Relaxed structures from a DFT study of SiH3(NEt2) adsorbed on hydroxylated anatase TiO2(001), with 4.7 terminal OH per nm²

They can include metastable forms and reference structures, such as a clean host or a free molecule. Learned potentials proposed many of the starting structures, and made any amorphous part.

A slab (C4H25NO78SiTi36), relaxed in r2SCAN+rVV10 with the first 63 atoms held:
145
Lattice="11.3252 0 0 0 11.3252 0 0 0 33" pbc="T T F"
H 8.209 0.358 5
H 1.219 0.565 5.51
H 5.074 3.08 5.616
O 7.602 0.597 5.709
H 11.316 2.146 5.725
O 0.296 0.587 5.818
O 3.492 0.589 5.821
H 3.692 1.567 5.768
H 7.426 2.144 5.76
O 11.254 3.138 5.788
O 4.137 3.077 5.883
O 7.269 3.125 5.881
O 0.017 5.879 6.621
O 3.733 5.895 6.627
O 7.56 5.909 6.598
O 11.28 9.149 6.622
O 3.805 9.166 6.598
O 7.571 9.197 6.658
Ti 11.31 4.165 7.205
Ti 3.755 10.856 7.22
Ti 7.536 10.867 7.233
Ti 3.772 4.221 7.28
Ti 7.527 4.213 7.252
Ti 11.322 10.812 7.269
Ti -0.001 7.499 7.414
Ti 3.772 7.538 7.405
Ti 7.549 7.511 7.417
O 9.453 11.131 7.65
O 5.666 11.151 7.643
O 1.909 3.917 7.657
O 9.411 4.004 7.693
O 5.644 4.198 7.778
O 5.663 7.532 7.775
O 9.434 7.519 7.785
O 1.884 7.566 7.78
O 1.871 10.9 7.752
O 3.765 3.738 9.233
O 7.541 3.722 9.218
O 11.323 3.737 9.187
O 7.551 11.246 9.197
O 11.315 11.25 9.237
O 3.781 11.277 9.204
O 3.774 7.502 9.328
O 7.546 7.479 9.333
O 11.324 7.494 9.337
Ti 1.874 3.714 9.639
Ti 9.431 3.734 9.633
Ti 5.655 11.305 9.639
Ti 9.438 11.298 9.65
Ti 5.659 3.75 9.663
Ti 1.887 7.501 9.727
Ti 5.658 7.518 9.728
Ti 9.437 7.51 9.728
Ti 1.89 11.271 9.658
O 1.877 1.839 10.058
O 5.665 1.846 10.059
O 9.434 1.844 10.06
O 1.883 5.615 10.093
O 5.657 5.631 10.125
O 9.435 5.617 10.103
O 1.894 9.389 10.119
O 5.66 9.404 10.093
O 9.427 9.398 10.096
O 1.886 11.292 11.65
O 5.644 11.284 11.601
O 9.44 11.295 11.632
O 1.886 3.727 11.674
O 5.668 3.728 11.692
O 9.413 3.729 11.681
O 1.868 7.513 11.673
O 5.661 7.516 11.698
O 9.442 7.51 11.689
Ti 1.875 9.413 12.043
Ti 5.654 9.409 12.03
Ti 9.441 9.415 12.033
Ti 5.65 1.83 12.069
Ti 1.881 1.855 12.106
Ti 9.441 1.861 12.096
Ti 1.873 5.609 12.096
Ti 5.667 5.59 12.124
Ti 9.434 5.598 12.127
O 3.766 9.416 12.437
O 7.547 9.419 12.422
O 11.321 9.428 12.447
O 7.54 1.826 12.503
O 3.776 1.862 12.529
O 11.316 1.866 12.531
O 3.776 5.632 12.533
O 11.319 5.595 12.549
O 7.539 5.631 12.583
O 5.666 1.363 13.962
O 1.89 6.025 13.997
O 1.88 9.395 14.002
O 5.659 9.43 13.979
O 9.432 9.4 13.984
O 1.909 1.575 14.052
O 9.391 1.582 14.062
O 5.631 5.759 14.128
O 9.45 5.86 14.077
Ti 7.544 9.372 14.34
Ti 7.531 1.331 14.444
Ti 3.769 9.4 14.356
Ti 11.319 9.406 14.383
Ti 0.003 1.403 14.52
Ti 3.789 1.365 14.494
Ti 0.008 6.082 14.525
Ti 3.768 6.077 14.481
Ti 7.557 6.036 14.565
O 7.527 7.747 15.145
O 3.81 7.751 15.136
O 11.303 7.779 15.185
O 3.748 11.014 15.188
O 7.576 11.004 15.164
O 11.306 11.023 15.239
O 4.076 2.459 15.875
O 7.18 2.467 15.868
O 11.298 2.461 15.867
H 3.836 3.432 15.93
H 0.112 3.968 15.903
O 3.388 4.927 15.887
O 0.236 4.977 15.897
H 7.545 4.03 16.019
O 7.625 5.02 16.01
H 6.221 2.502 16.055
H 2.434 4.907 16.088
H 9.454 11.111 17
H 10.892 1.673 17.077
H 8.636 1.278 17.411
H 1.858 0.531 17.546
H 9.765 3.732 17.663
C 9.311 0.515 17.797
H 0.258 9.98 17.834
N 10.649 1.164 18.009
Si 0.697 11.315 18.274
C 9.636 3.361 18.681
H 8.61 3.013 18.796
H 7.823 10.686 18.79
C 10.65 2.284 19.012
H 0.336 2.699 18.99
C 8.755 11.192 19.045
H 9.78 4.201 19.36
H 9.435 10.441 19.455
H 0.937 -0.001 19.736
H 8.533 0.596 19.826
H 10.488 1.86 20.004

A slab (C4H25NO78SiTi36), relaxed in r2SCAN+rVV10 with the first 63 atoms held:
145
Lattice="11.3252 0 0 0 11.3252 0 0 0 33" pbc="T T F"
H 8.209 0.358 5
H 1.219 0.565 5.51
H 5.074 3.08 5.616
O 7.602 0.597 5.709
H 11.316 2.146 5.725
O 0.296 0.587 5.818
O 3.492 0.589 5.821
H 3.692 1.567 5.768
H 7.426 2.144 5.76
O 11.254 3.138 5.788
O 4.137 3.077 5.883
O 7.269 3.125 5.881
O 0.017 5.879 6.621
O 3.733 5.895 6.627
O 7.56 5.909 6.598
O 11.28 9.149 6.622
O 3.805 9.166 6.598
O 7.571 9.197 6.658
Ti 11.31 4.165 7.205
Ti 3.755 10.856 7.22
Ti 7.536 10.867 7.233
Ti 3.772 4.221 7.28
Ti 7.527 4.213 7.252
Ti 11.322 10.812 7.269
Ti -0.001 7.499 7.414
Ti 3.772 7.538 7.405
Ti 7.549 7.511 7.417
O 9.453 11.131 7.65
O 5.666 11.151 7.643
O 1.909 3.917 7.657
O 9.411 4.004 7.693
O 5.644 4.198 7.778
O 5.663 7.532 7.775
O 9.434 7.519 7.785
O 1.884 7.566 7.78
O 1.871 10.9 7.752
O 3.765 3.738 9.233
O 7.541 3.722 9.218
O 11.323 3.737 9.187
O 7.551 11.246 9.197
O 11.315 11.25 9.237
O 3.781 11.277 9.204
O 3.774 7.502 9.328
O 7.546 7.479 9.333
O 11.324 7.494 9.337
Ti 1.874 3.714 9.639
Ti 9.431 3.734 9.633
Ti 5.655 11.305 9.639
Ti 9.438 11.298 9.65
Ti 5.659 3.75 9.663
Ti 1.887 7.501 9.727
Ti 5.658 7.518 9.728
Ti 9.437 7.51 9.728
Ti 1.89 11.271 9.658
O 1.877 1.839 10.058
O 5.665 1.846 10.059
O 9.434 1.844 10.06
O 1.883 5.615 10.093
O 5.657 5.631 10.125
O 9.435 5.617 10.103
O 1.894 9.389 10.119
O 5.66 9.404 10.093
O 9.427 9.398 10.096
O 5.644 11.283 11.599
O 9.438 11.297 11.635
O 1.879 3.726 11.676
O 5.67 3.727 11.692
O 9.418 3.729 11.682
O 1.875 7.513 11.672
O 5.662 7.516 11.698
O 9.437 7.51 11.688
O 1.887 11.293 11.651
Ti 1.875 9.412 12.044
Ti 5.657 9.409 12.032
Ti 9.441 9.414 12.034
Ti 5.651 1.826 12.07
Ti 1.875 1.851 12.113
Ti 9.442 1.859 12.103
Ti 1.878 5.606 12.089
Ti 5.668 5.587 12.119
Ti 9.433 5.597 12.121
O 3.768 9.424 12.439
O 7.546 9.428 12.427
O 11.321 9.437 12.445
O 7.54 1.827 12.507
O 3.774 1.865 12.528
O 11.313 1.861 12.546
O 3.779 5.633 12.528
O 11.32 5.616 12.536
O 7.541 5.635 12.579
O 5.663 1.341 13.953
O 1.893 6.013 13.993
O 1.88 9.368 14
O 5.661 9.415 13.982
O 9.432 9.369 13.981
O 1.909 1.579 14.058
O 9.387 1.6 14.072
O 5.633 5.746 14.126
O 9.454 5.845 14.079
Ti 7.547 9.368 14.347
Ti 7.529 1.329 14.45
Ti 3.769 9.394 14.356
Ti 11.318 9.41 14.383
Ti 3.788 1.36 14.487
Ti 11.321 1.41 14.545
Ti 0.012 6.099 14.5
Ti 3.773 6.071 14.479
Ti 7.556 6.029 14.557
O 3.814 7.739 15.133
O 7.53 7.732 15.146
O 11.3 7.759 15.189
O 3.746 11.01 15.177
O 7.584 11 15.159
O 11.299 11.011 15.206
O 11.311 2.517 15.845
H 0.182 3.965 15.752
O 4.099 2.463 15.864
O 7.129 2.473 15.855
H 3.848 3.433 15.92
O 3.384 4.926 15.892
O 0.26 4.979 15.896
H 6.164 2.491 16.023
H 7.476 4.007 15.963
O 7.617 4.994 15.997
H 2.425 4.904 16.066
H 9.528 1.156 17.204
H 10.899 3.085 17.264
H 9.578 5.77 17.518
H 1.887 2.599 17.578
H 8.601 3.43 17.902
H 8.091 1.115 18.214
C 9.149 1.376 18.203
N 10.664 3.4 18.255
Si 10.604 5.236 18.419
H 0.621 5.829 18.36
C 9.283 2.851 18.527
C 1.791 3.011 18.583
H 2.06 4.066 18.555
H 9.661 0.735 18.921
C 0.394 2.781 19.127
H 0.186 1.713 19.166
H 2.512 2.501 19.223
H 9.05 3.061 19.573
H 10.128 5.318 19.828
H 0.269 3.187 20.135
